Relaxed structures from a DFT study of SiHF3 adsorbed on Ru(0001)

They can include metastable forms and reference structures, such as a clean host or a free molecule. Learned potentials proposed many of the starting structures, and made any amorphous part.

A slab (F3HRu64Si), relaxed in rev-vdW-DF2 with the first 32 atoms held:
69
Lattice="10.8425 0 0 -5.4212 9.3898 0 0 0 25" pbc="T T F"
Ru 0 1.565 6
Ru 2.711 1.565 6
Ru 5.421 1.565 6
Ru 8.132 1.565 6
Ru -1.355 3.912 6
Ru 1.355 3.912 6
Ru 4.066 3.912 6
Ru 6.777 3.912 6
Ru -2.711 6.26 6
Ru 0 6.26 6
Ru 2.711 6.26 6
Ru 5.421 6.26 6
Ru -4.066 8.607 6
Ru -1.355 8.607 6
Ru 1.355 8.607 6
Ru 4.066 8.607 6
Ru 1.355 0.783 8.138
Ru 4.066 0.783 8.138
Ru 6.777 0.783 8.138
Ru 9.487 0.783 8.138
Ru 0 3.13 8.138
Ru 2.711 3.13 8.138
Ru 5.421 3.13 8.138
Ru 8.132 3.13 8.138
Ru -1.355 5.477 8.138
Ru 1.355 5.477 8.138
Ru 4.066 5.477 8.138
Ru 6.777 5.477 8.138
Ru -2.711 7.825 8.138
Ru 0 7.825 8.138
Ru 2.711 7.825 8.138
Ru 5.421 7.825 8.138
Ru 0.007 1.561 10.269
Ru 2.718 1.561 10.27
Ru 5.428 1.561 10.269
Ru 8.139 1.561 10.273
Ru -1.348 3.908 10.269
Ru 1.362 3.908 10.269
Ru 4.074 3.908 10.269
Ru 6.784 3.908 10.269
Ru -2.704 6.256 10.268
Ru 0.007 6.256 10.27
Ru 2.718 6.256 10.269
Ru 5.429 6.256 10.27
Ru -4.059 8.603 10.269
Ru -1.348 8.603 10.268
Ru 1.363 8.603 10.269
Ru 4.073 8.603 10.269
Ru 1.359 0.781 12.332
Ru 4.068 0.781 12.332
Ru 6.776 0.779 12.335
Ru 9.493 0.779 12.335
Ru 0.005 3.13 12.332
Ru 2.713 3.128 12.333
Ru 5.422 3.13 12.332
Ru 8.135 3.132 12.335
Ru -1.352 5.476 12.332
Ru 1.358 5.476 12.333
Ru 4.069 5.476 12.333
Ru 6.779 5.476 12.332
Ru -2.708 7.823 12.333
Ru 0.003 7.822 12.332
Ru 2.713 7.821 12.332
Ru 5.425 7.822 12.332
F 6.832 0.838 15.639
F 9.41 0.783 15.641
F 8.17 3.043 15.63
Si 8.137 1.557 16.187
H 8.135 1.564 17.654

A slab (F3HRu64Si), relaxed in rev-vdW-DF2 with the first 32 atoms held:
69
Lattice="10.8425 0 0 -5.4212 9.3898 0 0 0 25" pbc="T T F"
Ru 0 1.565 6
Ru 2.711 1.565 6
Ru 5.421 1.565 6
Ru 8.132 1.565 6
Ru -1.355 3.912 6
Ru 1.355 3.912 6
Ru 4.066 3.912 6
Ru 6.777 3.912 6
Ru -2.711 6.26 6
Ru 0 6.26 6
Ru 2.711 6.26 6
Ru 5.421 6.26 6
Ru -4.066 8.607 6
Ru -1.355 8.607 6
Ru 1.355 8.607 6
Ru 4.066 8.607 6
Ru 1.355 0.783 8.138
Ru 4.066 0.783 8.138
Ru 6.777 0.783 8.138
Ru 9.487 0.783 8.138
Ru 0 3.13 8.138
Ru 2.711 3.13 8.138
Ru 5.421 3.13 8.138
Ru 8.132 3.13 8.138
Ru -1.355 5.477 8.138
Ru 1.355 5.477 8.138
Ru 4.066 5.477 8.138
Ru 6.777 5.477 8.138
Ru -2.711 7.825 8.138
Ru 0 7.825 8.138
Ru 2.711 7.825 8.138
Ru 5.421 7.825 8.138
Ru 0.007 1.561 10.269
Ru 2.717 1.561 10.27
Ru 5.428 1.561 10.269
Ru 8.139 1.561 10.268
Ru -1.348 3.909 10.269
Ru 1.362 3.908 10.273
Ru 4.072 3.909 10.269
Ru 6.783 3.908 10.27
Ru -2.703 6.256 10.269
Ru 0.007 6.256 10.268
Ru 2.718 6.255 10.268
Ru 5.428 6.256 10.269
Ru -4.059 8.604 10.27
Ru -1.349 8.604 10.269
Ru 1.362 8.604 10.268
Ru 4.073 8.604 10.269
Ru 1.358 0.777 12.332
Ru 4.069 0.779 12.332
Ru 6.779 0.781 12.333
Ru 9.489 0.779 12.332
Ru -0.002 3.128 12.337
Ru 2.718 3.128 12.337
Ru 5.426 3.128 12.332
Ru 8.133 3.128 12.332
Ru -1.353 5.478 12.331
Ru 1.358 5.482 12.334
Ru 4.07 5.478 12.332
Ru 6.779 5.476 12.332
Ru -2.707 7.824 12.333
Ru 0.003 7.822 12.332
Ru 2.712 7.822 12.332
Ru 5.423 7.824 12.333
F 0.071 3.156 15.505
F 2.644 3.175 15.508
H 1.341 5.338 15.564
Si 1.351 3.944 16.023
F 1.35 3.874 17.606

A slab (F3HRu64Si), relaxed in rev-vdW-DF2 with the first 32 atoms held:
69
Lattice="10.8425 0 0 -5.4212 9.3898 0 0 0 25" pbc="T T F"
Ru 0 1.565 6
Ru 2.711 1.565 6
Ru 5.421 1.565 6
Ru 8.132 1.565 6
Ru -1.355 3.912 6
Ru 1.355 3.912 6
Ru 4.066 3.912 6
Ru 6.777 3.912 6
Ru -2.711 6.26 6
Ru 0 6.26 6
Ru 2.711 6.26 6
Ru 5.421 6.26 6
Ru -4.066 8.607 6
Ru -1.355 8.607 6
Ru 1.355 8.607 6
Ru 4.066 8.607 6
Ru 1.355 0.783 8.138
Ru 4.066 0.783 8.138
Ru 6.777 0.783 8.138
Ru 9.487 0.783 8.138
Ru 0 3.13 8.138
Ru 2.711 3.13 8.138
Ru 5.421 3.13 8.138
Ru 8.132 3.13 8.138
Ru -1.355 5.477 8.138
Ru 1.355 5.477 8.138
Ru 4.066 5.477 8.138
Ru 6.777 5.477 8.138
Ru -2.711 7.825 8.138
Ru 0 7.825 8.138
Ru 2.711 7.825 8.138
Ru 5.421 7.825 8.138
Ru 0.007 1.561 10.269
Ru 2.718 1.561 10.269
Ru 5.428 1.561 10.269
Ru 8.139 1.561 10.269
Ru -1.349 3.909 10.269
Ru 1.362 3.909 10.269
Ru 4.073 3.909 10.27
Ru 6.784 3.908 10.268
Ru -2.704 6.256 10.268
Ru 0.007 6.256 10.269
Ru 2.717 6.256 10.269
Ru 5.428 6.256 10.269
Ru -4.059 8.603 10.27
Ru -1.348 8.604 10.269
Ru 1.362 8.603 10.273
Ru 4.073 8.603 10.269
Ru 1.358 0.78 12.333
Ru 4.067 0.782 12.332
Ru 6.779 0.785 12.335
Ru 9.492 0.782 12.332
Ru 0.003 3.128 12.333
Ru 2.714 3.128 12.333
Ru 5.424 3.129 12.332
Ru 8.135 3.129 12.332
Ru -1.353 5.475 12.332
Ru 1.358 5.473 12.332
Ru 4.069 5.475 12.332
Ru 6.779 5.476 12.333
Ru -2.709 7.823 12.332
Ru -0.001 7.821 12.335
Ru 2.717 7.821 12.335
Ru 5.425 7.823 12.332
F 6.775 0.703 15.634
F 0.064 7.86 15.624
F 2.642 7.859 15.627
Si 1.353 8.601 16.179
H 1.351 8.596 17.646

A slab (F3HRu64Si), relaxed in rev-vdW-DF2 with the first 32 atoms held:
69
Lattice="10.8425 0 0 -5.4212 9.3898 0 0 0 25" pbc="T T F"
Ru 0 1.565 6
Ru 2.711 1.565 6
Ru 5.421 1.565 6
Ru 8.132 1.565 6
Ru -1.355 3.912 6
Ru 1.355 3.912 6
Ru 4.066 3.912 6
Ru 6.777 3.912 6
Ru -2.711 6.26 6
Ru 0 6.26 6
Ru 2.711 6.26 6
Ru 5.421 6.26 6
Ru -4.066 8.607 6
Ru -1.355 8.607 6
Ru 1.355 8.607 6
Ru 4.066 8.607 6
Ru 1.355 0.783 8.138
Ru 4.066 0.783 8.138
Ru 6.777 0.783 8.138
Ru 9.487 0.783 8.138
Ru 0 3.13 8.138
Ru 2.711 3.13 8.138
Ru 5.421 3.13 8.138
Ru 8.132 3.13 8.138
Ru -1.355 5.477 8.138
Ru 1.355 5.477 8.138
Ru 4.066 5.477 8.138
Ru 6.777 5.477 8.138
Ru -2.711 7.825 8.138
Ru 0 7.825 8.138
Ru 2.711 7.825 8.138
Ru 5.421 7.825 8.138
Ru 0.007 1.561 10.27
Ru 2.718 1.561 10.269
Ru 5.428 1.561 10.272
Ru 8.138 1.561 10.269
Ru -1.349 3.908 10.269
Ru 1.363 3.908 10.269
Ru 4.073 3.908 10.268
Ru 6.784 3.908 10.268
Ru -2.704 6.257 10.269
Ru 0.007 6.257 10.27
Ru 2.717 6.257 10.269
Ru 5.428 6.256 10.268
Ru -4.059 8.603 10.268
Ru -1.348 8.603 10.27
Ru 1.362 8.603 10.27
Ru 4.073 8.603 10.269
Ru 1.356 0.781 12.332
Ru 4.064 0.78 12.336
Ru 6.783 0.78 12.337
Ru 9.492 0.781 12.332
Ru 0.003 3.128 12.332
Ru 2.712 3.131 12.331
Ru 5.424 3.135 12.335
Ru 8.136 3.131 12.332
Ru -1.353 5.476 12.333
Ru 1.359 5.476 12.333
Ru 4.069 5.475 12.332
Ru 6.778 5.475 12.332
Ru -2.709 7.822 12.332
Ru 0.003 7.819 12.332
Ru 2.714 7.822 12.332
Ru 5.424 7.823 12.333
F 4.131 0.869 15.512
F 6.705 0.867 15.511
H 5.419 3.043 15.494
Si 5.419 1.664 16.001
F 5.42 1.649 17.585

A slab (F3HRu64Si), relaxed in rev-vdW-DF2 with the first 32 atoms held:
69
Lattice="10.8425 0 0 -5.4212 9.3898 0 0 0 25" pbc="T T F"
Ru 0 1.565 6
Ru 2.711 1.565 6
Ru 5.421 1.565 6
Ru 8.132 1.565 6
Ru -1.355 3.912 6
Ru 1.355 3.912 6
Ru 4.066 3.912 6
Ru 6.777 3.912 6
Ru -2.711 6.26 6
Ru 0 6.26 6
Ru 2.711 6.26 6
Ru 5.421 6.26 6
Ru -4.066 8.607 6
Ru -1.355 8.607 6
Ru 1.355 8.607 6
Ru 4.066 8.607 6
Ru 1.355 0.783 8.138
Ru 4.066 0.783 8.138
Ru 6.777 0.783 8.138
Ru 9.487 0.783 8.138
Ru 0 3.13 8.138
Ru 2.711 3.13 8.138
Ru 5.421 3.13 8.138
Ru 8.132 3.13 8.138
Ru -1.355 5.477 8.138
Ru 1.355 5.477 8.138
Ru 4.066 5.477 8.138
Ru 6.777 5.477 8.138
Ru -2.711 7.825 8.138
Ru 0 7.825 8.138
Ru 2.711 7.825 8.138
Ru 5.421 7.825 8.138
Ru 0.008 1.561 10.269
Ru 2.718 1.561 10.27
Ru 5.428 1.561 10.272
Ru 8.138 1.561 10.269
Ru -1.349 3.908 10.269
Ru 1.363 3.908 10.268
Ru 4.073 3.908 10.27
Ru 6.784 3.908 10.269
Ru -2.704 6.256 10.27
Ru 0.007 6.256 10.269
Ru 2.718 6.255 10.269
Ru 5.428 6.256 10.268
Ru -4.059 8.603 10.268
Ru -1.348 8.603 10.27
Ru 1.362 8.604 10.269
Ru 4.073 8.603 10.269
Ru 1.355 0.781 12.332
Ru 4.067 0.779 12.337
Ru 6.783 0.779 12.331
Ru 9.49 0.781 12.332
Ru 0.004 3.127 12.332
Ru 2.709 3.131 12.334
Ru 5.425 3.131 12.337
Ru 8.137 3.128 12.332
Ru -1.353 5.476 12.333
Ru 1.359 5.476 12.332
Ru 4.067 5.478 12.332
Ru 6.779 5.478 12.332
Ru -2.71 7.822 12.332
Ru 0.004 7.822 12.332
Ru 2.713 7.823 12.332
Ru 5.424 7.823 12.333
F 4.045 0.875 15.513
H 2.806 3.076 15.525
F 5.332 3.104 15.512
Si 4.005 2.384 16.013
F 4.037 2.366 17.597
